Relaxed structures from a DFT study of the Σ11 (554)/(-1-18)[1-10] asymmetric tilt grain boundary in fcc Al

They can include metastable forms and reference structures, such as a clean host or a free molecule. Learned potentials proposed many of the starting structures, and made any amorphous part.

One form of the boundary (Al151), relaxed in r2SCAN:
151
Lattice="2.8246 0 0 0 22.9475 -0.0089 1.4123 4.5471 37.6457" pbc="T T T"
Al 0 0 0
Al 1.412 2.412 0.334
Al 2.825 4.839 0.625
Al 1.412 7.291 0.843
Al 2.825 9.74 1.04
Al 1.412 12.179 1.205
Al 2.825 14.611 1.367
Al 1.412 17.071 1.578
Al 2.825 19.514 1.856
Al 1.412 21.927 2.224
Al 2.825 1.402 2.544
Al 1.412 3.819 2.855
Al 2.825 6.27 3.065
Al 1.412 8.711 3.268
Al 2.825 11.162 3.45
Al 1.412 13.591 3.624
Al 2.825 16.003 3.749
Al 1.412 18.475 4.023
Al 2.825 20.858 4.428
Al 1.412 23.322 4.753
Al 2.825 2.781 5.114
Al 1.412 5.256 5.286
Al 2.825 7.699 5.517
Al 1.412 10.145 5.672
Al 2.825 12.595 5.873
Al 1.412 15.009 6.043
Al 2.825 17.367 6.095
Al 1.412 19.727 6.686
Al 2.825 22.232 6.875
Al 1.412 1.787 7.43
Al 2.825 4.316 7.509
Al 1.412 6.727 7.777
Al 2.825 9.197 7.932
Al 1.412 11.617 8.072
Al 2.825 14.227 8.306
Al 2.825 17.718 8.657
Al 2.825 20.479 9.005
Al 2.825 23.209 9.403
Al 2.825 2.964 9.803
Al 2.825 5.76 10.085
Al 1.412 8.233 10.153
Al 1.412 15.895 10.199
Al 1.412 12.962 10.392
Al 2.825 10.607 10.463
Al 1.412 18.782 10.765
Al 1.412 21.529 11.184
Al 1.412 24.277 11.598
Al 1.412 4.107 11.952
Al 2.825 14.417 12.124
Al 1.412 6.838 12.431
Al 2.825 17.093 12.444
Al 1.412 9.677 12.739
Al 2.825 19.845 12.95
Al 1.412 12.455 13.413
Al 2.825 22.599 13.374
Al 2.825 2.423 13.769
Al 2.825 5.177 14.189
Al 1.412 15.386 14.237
Al 2.825 7.992 14.584
Al 1.412 18.125 14.667
Al 2.825 10.739 15.09
Al 1.412 20.885 15.134
Al 1.412 23.651 15.552
Al 2.825 13.529 15.726
Al 1.412 3.468 15.964
Al 1.412 6.257 16.363
Al 2.825 16.384 16.398
Al 1.412 9.026 16.826
Al 2.825 19.152 16.872
Al 2.825 21.922 17.32
Al 1.412 11.804 17.384
Al 2.825 24.692 17.735
Al 1.412 14.606 17.996
Al 2.825 4.523 18.138
Al 2.825 7.293 18.573
Al 1.412 17.417 18.6
Al 2.825 10.063 19.048
Al 1.412 20.187 19.075
Al 1.412 22.957 19.51
Al 2.825 12.874 19.651
Al 1.412 2.788 19.912
Al 1.412 5.558 20.327
Al 2.825 15.676 20.264
Al 1.412 8.328 20.775
Al 2.825 18.454 20.821
Al 1.412 11.096 21.249
Al 2.825 21.223 21.284
Al 2.825 24.012 21.683
Al 1.412 13.951 21.921
Al 2.825 3.829 22.096
Al 2.825 6.595 22.514
Al 1.412 16.741 22.558
Al 2.825 9.355 22.98
Al 1.412 19.488 23.064
Al 2.825 12.094 23.41
Al 1.412 22.303 23.459
Al 1.412 25.057 23.879
Al 2.825 15.025 24.235
Al 1.412 4.881 24.273
Al 1.412 7.635 24.697
Al 2.825 17.803 24.908
Al 1.412 10.387 25.203
Al 2.825 20.642 25.216
Al 1.412 13.063 25.524
Al 2.825 23.373 25.696
Al 2.825 3.203 26.05
Al 2.825 5.951 26.464
Al 2.825 8.698 26.883
Al 1.412 16.873 27.184
Al 2.825 14.518 27.256
Al 2.825 11.585 27.449
Al 2.825 19.247 27.494
Al 1.412 21.72 27.563
Al 1.412 24.516 27.845
Al 1.412 4.271 28.244
Al 1.412 7.001 28.642
Al 1.412 9.762 28.99
Al 1.412 13.253 29.342
Al 2.825 15.863 29.575
Al 1.412 18.283 29.716
Al 2.825 20.753 29.871
Al 1.412 23.164 30.139
Al 2.825 25.693 30.218
Al 1.412 5.248 30.772
Al 2.825 7.753 30.962
Al 1.412 10.113 31.553
Al 2.825 12.471 31.604
Al 1.412 14.885 31.774
Al 2.825 17.335 31.975
Al 1.412 19.781 32.13
Al 2.825 22.224 32.361
Al 1.412 24.699 32.533
Al 2.825 4.158 32.895
Al 1.412 6.622 33.219
Al 2.825 9.005 33.624
Al 1.412 11.477 33.899
Al 2.825 13.889 34.023
Al 1.412 16.317 34.198
Al 2.825 18.769 34.379
Al 1.412 21.21 34.583
Al 2.825 23.661 34.792
Al 1.412 26.078 35.103
Al 2.825 5.553 35.424
Al 1.412 7.966 35.791
Al 2.825 10.409 36.07
Al 1.412 12.869 36.281
Al 2.825 15.301 36.442
Al 1.412 17.74 36.607
Al 2.825 20.189 36.805
Al 1.412 22.641 37.023
Al 2.825 25.068 37.313
